Relaxed structures: amorphous Zr46Zn30Hf14Ta10 oxide

A learned potential made each cell by melting and quenching, and DFT then relaxed it at 0 K.

A cell of the glass, with its volume free (Hf5O65Ta4Zn11Zr17), relaxed in r2SCAN+rVV10:
102
Lattice="10.8066 0 0 0 10.8066 0 0 0 10.8066" pbc="T T T"
O 3.646 4.317 0.038
Zn 0.249 2.447 0.099
Zr 7.689 1.601 0.267
O 0.621 8.327 0.264
Zn 8.502 4.707 0.524
Zr 4.926 5.981 0.744
O 8.508 8.609 0.682
O 6.325 10.791 0.776
O 9.221 2.965 0.868
O 1.309 5.01 0.951
Hf 10.216 9.801 1.168
Zr 2.717 8.609 1.261
O 6.865 5.417 1.515
O 9.531 6.163 1.47
O 6.33 2.401 1.588
O 9.041 0.523 1.801
Zr 2.769 3.735 1.823
O 1.078 2.246 1.883
Zn 7.851 7.118 1.881
O 1.257 10.171 1.909
O 3.772 10.17 1.988
O 4.094 7.306 2.114
O 3.592 1.975 2.174
Hf 5.263 0.776 2.424
O 4.538 4.691 2.429
Zr 0.283 5.727 2.597
O 1.495 7.511 2.656
Hf 2.192 0.693 3.02
Zr 9.88 2.152 2.985
Zr 6.44 3.992 3.109
O 10.032 8.961 3.108
O 8.132 2.891 3.397
O 2.138 4.81 3.489
O 7.172 7.845 3.498
O 6.717 0.053 3.608
O 10.501 4.062 3.558
Zn 3.51 6.282 3.641
Zr 8.19 9.591 3.873
O 3.928 0.462 4.206
O 5.545 2.491 4.185
O 0.743 1.795 4.375
Ta 0.82 8.186 4.382
O 9.324 0.523 4.457
O 10.741 6.56 4.506
O 7.19 5.231 4.555
O 1.537 10.159 4.581
Zn 7.407 1.543 4.798
Hf 1.172 3.931 5.171
O 4.661 6.005 5.168
O 2.538 7.759 5.153
Zn 3.533 9.593 5.245
Zr 6.509 7.085 5.339
Zr 0.052 0.313 5.75
O 2.742 2.822 5.715
O 7.663 9.002 5.741
Zr 4.415 1.857 5.779
Zn 8.644 4.606 5.757
O 5.069 8.536 5.757
O 10.592 8.891 5.915
O 8.381 2.653 6.058
O 2.107 5.44 6.147
O 10.462 4.306 6.39
O 6.372 0.836 6.51
Ta 3.542 6.42 6.716
O 8.145 6.626 6.689
O 3.697 0.153 6.794
Zn 5.843 9.857 6.914
O 9.175 10.613 7.136
Zr 8.993 8.485 7.218
O 0.243 1.533 7.347
O 5.298 3.041 7.27
O 5.498 6.63 7.526
Zr 7.349 2.263 7.659
O 7.546 4.384 7.771
O 2.955 7.909 7.842
Zn 10.473 3.381 8.01
O 1.306 10.358 8.243
O 3.427 5.098 8.294
Ta 7.133 6.034 8.505
O 7.527 8.12 8.629
Zr 3.343 0.095 8.745
Ta 10.15 0.376 8.726
O 5.253 9.822 8.843
O 9.134 2.13 8.915
O 10.118 9.016 8.895
O 0.592 6.538 9.038
Zr 4.733 3.505 9.124
Zr 1.344 8.459 9.123
Zn 4.447 7.952 9.209
O 3.559 1.882 9.429
O 0.855 3.586 9.508
O 6.482 2.459 9.633
O 5.852 5.214 9.747
O 8.25 10.805 9.708
Hf 1.938 5.259 9.763
O 8.546 5.914 9.807
O 2.872 9.487 10.163
Zr 6.9 9.344 10.264
O 10.805 0.468 10.541
O 3.08 6.948 10.502
Zn 9.879 7.145 10.452
O 5.756 7.717 10.743

A cell of the glass, with its volume free (Hf5O65Ta4Zn11Zr17), relaxed in r2SCAN+rVV10:
102
Lattice="10.8921 0 0 0 10.8921 0 0 0 10.8921" pbc="T T T"
O 3.618 8.901 0.127
O 5.459 3.758 0.3
Zn 1.935 5.771 0.364
O 9.621 5.918 0.626
O 8.757 3.498 0.709
O 6.207 9.582 0.737
O 6.976 5.909 0.779
Zr 10.599 7.991 0.799
Zr 6.858 2.326 0.976
O 0.835 9.665 1.103
O 0.501 2.968 1.282
Ta 4.727 5.228 1.344
O 2.367 0.698 1.65
O 8.532 1.057 1.592
O 8.977 8.79 1.659
O 2.869 4.617 1.794
O 0.934 6.672 1.892
Zr 4.641 8.831 1.92
Zn 2.357 2.623 2.025
Ta 8.358 5.242 2.08
Zr 7.665 10.174 2.136
O 5.901 1.143 2.21
O 4.812 6.944 2.164
Zr 9.785 2.405 2.462
O 7.633 3.559 2.756
O 10.061 4.62 2.909
O 5.295 4.485 2.96
Ta 1.454 10.484 3.016
O 3.068 9.166 3.124
O 10.78 0.742 3.297
O 6.068 9.309 3.34
Zr 1.317 5.428 3.377
O 8.036 6.411 3.434
Zn 4.765 1.556 3.639
O 0.456 8.944 3.735
O 3.33 2.812 3.811
O 7.999 10.75 4.075
O 2.338 0.443 4.43
O 2.986 6.107 4.374
O 9.225 2.496 4.458
O 0.948 3.664 4.48
Zn 7.516 3.332 4.702
Zn 3.36 8.03 4.73
Hf 4.473 4.687 4.757
O 0.175 6.369 4.802
Zn 10.114 4.419 4.991
Zn 7.605 6.482 5.241
Hf 6.4 9.968 5.218
O 5.262 0.716 5.312
Zr 9.413 0.645 5.388
O 5.815 3.254 5.37
Zr 2.015 2.211 5.47
Ta 0.254 8.174 5.489
O 5.681 6.06 5.607
O 9.852 9.542 5.829
O 8.515 4.805 6.001
O 1.959 8.655 6.032
O 4.688 8.853 6.007
O 0.444 0.956 6.141
O 7.348 8.27 6.058
O 3.409 3.712 6.229
O 7.775 10.791 6.587
Zr 5.066 2.082 6.923
O 9.143 2.07 6.982
Zn 3.08 10.042 6.98
O 3.112 1.13 7.079
O 10.201 7.538 7.132
Zr 5.669 7.38 7.228
O 1.085 3.228 7.34
Zr 8.746 8.955 7.684
O 6.861 2.711 7.794
Hf 8.528 3.913 7.834
Zr 2.497 4.536 8.012
O 1.942 6.44 7.97
O 5.608 0.494 8.061
Zr 0.081 1.472 8.079
O 4.402 6.026 8.123
O 7.397 7.333 8.335
Zr 7.78 0.913 8.443
O 9.729 10.77 8.367
O 4.08 3.276 8.639
Zn 0.141 6.838 8.714
O 4.889 8.575 8.731
O 2.359 9.47 8.766
O 7.205 4.846 9.046
O 9.701 5.264 8.98
O 7.412 9.833 9.017
Zn 3.156 1.694 9.097
O 9.635 2.659 9.252
Zn 5.353 4.548 9.311
Hf 3.161 7.581 9.292
O 1.35 1.165 9.632
O 9.548 7.975 9.805
Hf 5.538 10.208 9.803
O 1.476 4.412 9.881
Zr 8.137 6.413 9.975
O 3.984 0.517 10.33
O 6.843 1.16 10.275
O 1.285 7.428 10.284
Zr 10.478 3.965 10.574
O 3.86 6.094 10.642
Zr 2.191 10.421 10.624

A cell of the glass, with its volume free (Hf5O65Ta4Zn11Zr17), relaxed in r2SCAN+rVV10:
102
Lattice="10.9096 0 0 0 10.9096 0 0 0 10.9096" pbc="T T T"
O 3.31 3.384 0.05
O 9.243 1.491 0.566
Hf 4.186 1.61 0.668
O 8.565 6.297 0.748
Zr 8.549 8.354 0.706
Zn 2.411 7.537 0.838
O 4.362 7.513 0.881
O 5.205 10.633 0.861
Zn 1.598 3.083 1.161
Zn 1.277 10.774 1.204
Ta 10.388 5.702 1.319
O 8.034 10.285 1.301
O 10.574 3.766 1.418
O 6.105 5.408 1.53
O 10.418 7.823 1.469
O 1.388 5.957 1.723
O 6.699 8.343 1.733
O 2.46 1.231 1.757
O 6.969 1.492 1.921
O 1.964 9.07 1.945
O 4.544 2.591 2.37
Zn 6.267 3.375 2.404
Zr 8.993 0.936 2.532
Ta 5.416 6.953 2.508
Hf 6.245 10.265 2.621
O 10.684 10.726 2.63
O 2.033 3.528 3.062
O 9.477 5.423 3.054
Zr 0.39 8.818 3.137
O 4.884 8.789 3.217
O 4.005 6.087 3.406
Zr 2.175 5.414 3.607
O 9.379 2.437 3.681
Zr 3.189 1.951 3.821
O 9.266 8.507 3.753
O 5.043 0.416 3.988
Zn 8.498 6.827 4.029
O 6.873 3.989 4.101
O 6.604 6.907 4.117
O 1.123 7.16 4.117
O 7.688 10.63 4.074
Zn 3.643 9.65 4.319
O 2.316 0.043 4.412
Zr 8.853 4.104 4.511
O 4.279 3.026 5.099
O 0.346 9.273 5.339
O 1.642 2.24 5.441
O 1.636 5.135 5.546
Zr 9.093 9.544 5.492
O 9.569 6.004 5.555
Zn 5.684 7.612 5.668
Zr 6.091 0.179 5.771
O 9.82 0.472 5.907
Hf 5.693 4.143 5.863
O 4.708 9.29 5.924
Zr 1.012 0.339 5.962
O 10.096 3.499 6.117
Zr 0.677 7.152 6.122
O 4.745 5.856 6.245
O 7.303 1.805 6.259
O 7.71 4.5 6.429
O 7.452 9.783 6.694
Zr 1.236 3.62 6.819
O 2.364 7.565 6.999
O 9.472 8.157 7.015
Hf 9.116 1.962 7.186
O 5.04 0.595 7.373
Ta 9.161 5.287 7.401
O 0.183 5.675 7.604
O 6.106 7.574 7.603
O 2.028 10.667 7.592
O 0.243 1.613 7.678
O 5.448 3.461 7.738
Zn 3.88 9.976 7.66
Zr 4.078 6.825 7.964
O 2.523 2.654 8.14
Zn 6.245 1.787 8.271
Zr 7.759 8.429 8.334
O 9.479 3.678 8.44
O 2.744 5.191 8.361
O 8.2 6.211 8.691
O 8.234 1.456 8.944
Ta 1.599 1.043 9.141
Zr 3.984 3.779 9.129
O 4.151 8.646 9.066
Zn 1.157 5.884 9.306
O 5.088 5.566 9.477
O 6.797 10.07 9.626
O 9.3 8.785 9.809
O 3.249 0.736 9.945
Zn 0.287 8.788 9.863
O 1.647 7.553 10.002
O 5.701 2.046 10.226
O 6.9 7.676 10.246
O 0.722 10.614 10.233
O 0.785 2.398 10.255
O 10.581 5.247 10.359
Zr 9.761 3.193 10.461
Zr 6.92 5.541 10.504
Hf 5.328 8.919 10.611
Zr 7.355 0.847 10.741
O 7.834 3.815 10.692

A cell of the glass, with its volume free (Hf5O65Ta4Zn11Zr17), relaxed in r2SCAN+rVV10:
102
Lattice="10.6851 0 0 0 10.6851 0 0 0 10.6851" pbc="T T T"
O 3.757 9.878 0.176
O 6.403 0.199 0.468
Zr 7.874 1.986 0.517
Hf 4.617 1.278 0.637
Zr 3.433 4.942 0.617
O 4.582 7.37 0.606
O 7.112 8.262 0.592
O 10.054 2.82 0.702
Zr 2.587 8.049 0.662
Hf 6.387 6.357 0.968
O 7.727 4.205 1.238
O 0.589 8.547 1.154
O 10.399 5.729 1.314
Zr 9.419 7.58 1.287
Ta 1.009 2.098 1.444
Zn 5.445 9.185 1.506
O 0.032 0.258 1.582
O 1.806 3.856 1.711
O 2.676 1.033 1.797
O 2.504 6.248 1.987
O 4.919 5.284 2.117
O 4.847 2.359 2.4
O 7.926 6.497 2.355
O 8.001 1.592 2.482
O 3.068 8.704 2.539
O 8.709 9.025 2.614
Zn 1.723 10.086 2.813
Zn 9.306 0.148 3.005
O 5.841 7.721 2.953
O 5.281 10.453 3.024
Zr 0.86 5.389 3.114
Zr 8.006 4.607 3.209
O 0.708 1.911 3.317
O 9.802 3.894 3.331
Zr 3.948 6.974 3.419
Zn 6.386 1.704 3.505
O 10.223 6.882 3.523
Zn 3.179 1.843 3.554
Zn 4.803 4.036 3.654
Hf 7.693 7.931 3.988
O 6.624 3.714 4.358
O 1.998 6.632 4.417
O 0.699 9.658 4.405
O 3.221 3.444 4.574
O 3.023 0.282 4.765
O 7.724 6.064 4.81
Ta 4.774 10.115 4.797
O 9.288 0.879 4.856
Ta 10.266 2.671 4.855
O 4.798 5.708 4.93
O 0.698 4.387 5.019
O 4.117 8.345 5.034
Zr 0.402 7.794 5.173
O 5.611 1.238 5.258
O 6.686 9.328 5.253
O 9.096 8.568 5.359
O 0.998 2.037 5.994
O 8.952 3.301 6.004
Hf 6.517 5.145 6.128
Zr 1.353 10.597 6.176
Zr 2.22 3.857 6.26
Zn 3.817 6.917 6.355
Zr 8.593 10.276 6.371
O 1.724 8.657 6.671
O 4.699 10.212 6.919
O 10.522 7.06 7.041
O 2.471 5.686 7.088
Zn 6.12 8.616 7.079
Zr 5.407 1.525 7.249
O 5.667 6.711 7.168
O 3.631 2.675 7.314
O 10.299 10.481 7.276
O 6.239 3.457 7.358
O 7.368 0.854 7.592
Zn 8.274 2.693 7.627
O 7.93 5.546 7.554
O 7.98 8.792 7.909
O 2.268 0.43 7.961
O 1.362 3.423 8.284
Zr 1.534 7.009 8.304
Zr 8.954 6.953 8.331
O 3.523 7.765 8.263
Zr 3.635 9.738 8.784
Ta 2.516 2.152 8.9
O 5.668 9.011 9.047
O 4.424 1.051 9.147
Zn 5.066 6.986 9.099
O 10.555 5.933 9.248
Zn 6.409 3.966 9.285
O 8.342 3.309 9.42
O 1.642 8.898 9.541
Hf 7.461 9.613 9.849
O 5.352 5.33 10.086
O 2.429 6.21 10.121
O 9.381 8.586 10.054
O 8.884 0.429 10.176
O 1.274 1.234 10.224
O 8.185 6.223 10.326
Zr 0.077 10.134 10.388
O 3.354 2.985 10.462
Zr 9.543 4.66 10.501
O 6.04 2.577 10.604

A cell of the glass, with its volume free (Hf5O63Ta4Zn11Zr16), relaxed in r2SCAN+rVV10:
99
Lattice="10.6507 0 0 0 10.6507 0 0 0 10.6507" pbc="T T T"
O 10.389 3.662 -0.001
O 3.574 3.517 0.081
O 7.525 3.849 0.066
O 6.946 9.641 0.203
O 4.611 0.237 0.26
O 2.258 1.263 0.406
O 8.247 1.511 0.607
Ta 0.916 0.008 0.797
O 2.551 6.097 0.841
O 5.748 2.343 1.043
O 4.073 8.372 0.986
O 9.642 9.621 1.033
O 6.814 7.292 1.468
Zr 3.922 1.694 1.64
O 5.449 4.812 1.583
O 8.855 5.488 1.61
O 0.275 7.425 1.588
Ta 2.087 7.845 1.578
O 10.605 1.34 1.683
Hf 8.897 7.644 1.783
Zn 0.364 3.436 1.863
Zr 7.371 3.412 2.046
Zn 3.471 4.798 1.959
Zr 5.722 9.045 1.959
Hf 8.79 0.456 2.335
O 1.542 9.712 2.322
O 2.285 3.025 2.447
O 4.903 0.051 2.829
O 9.286 3.205 2.929
Zn 6.064 6.101 2.92
O 7.789 9.358 2.864
O 7.257 1.593 3.158
O 2.467 7.355 3.298
O 0.556 5.063 3.381
O 4.301 2.295 3.726
O 8.68 7.037 3.71
O 5.684 7.878 3.669
O 7.125 4.611 3.781
O 9.86 0.384 4.016
O 3.311 4.998 3.989
Zr 9.276 5.097 3.991
Ta 2.723 3.211 4.394
Zr 5.834 0.917 4.494
Zn 9.911 2.187 4.627
Hf 1.592 6.228 4.75
Zr 7.392 8.335 4.845
O 2.636 9.486 4.825
O 1.257 2.073 4.912
Zr 0.542 9.74 4.947
O 7.068 10.268 5.429
O 9.283 8.919 5.539
O 9.107 3.609 5.671
Zn 6.968 3.921 5.705
O 10.298 5.797 5.73
O 1.744 4.466 5.839
O 0.866 7.874 5.772
O 4.506 0.071 5.993
O 6.203 2.196 6.033
O 3.25 6.823 6.148
Ta 3.728 8.816 6.127
O 3.672 2.99 6.221
O 7.81 6.726 6.211
O 5.598 8.243 6.278
O 5.611 5.104 6.516
O 0.704 10.599 6.641
Zn 1.604 1.627 6.823
Zr 9.721 7.479 6.908
Zr 3.546 4.935 6.957
Hf 10.472 4.287 7.271
Zr 4.747 1.562 7.415
Zn 7.045 10.087 7.359
Zr 6.264 6.712 7.575
O 3.009 9.145 7.832
O 0.371 2.449 8.108
O 7.818 8.443 8.127
O 2.917 1.315 8.261
O 1.898 4.514 8.319
O 10.034 5.892 8.375
Zn 1.225 9.852 8.365
O 8.853 3.684 8.469
O 10.435 8.595 8.452
O 5.495 10.576 8.526
O 8.124 0.589 8.827
O 4.381 5.321 8.802
O 5.698 2.54 8.983
O 5.188 7.868 9.064
O 6.981 5.75 9.269
Hf 9.526 2.14 9.527
Zn 2.201 2.656 9.483
Zr 9.005 9.379 9.601
O 10.624 0.289 9.677
Zr 4.028 9.336 9.695
Zn 2.595 5.319 9.844
Zr 8.947 5.246 10.128
Zr 6.461 0.944 10.209
Zr 5.537 4.216 10.168
Zn 6.687 7.515 10.239
O 8.801 7.407 10.374
O 1.973 9.149 10.4
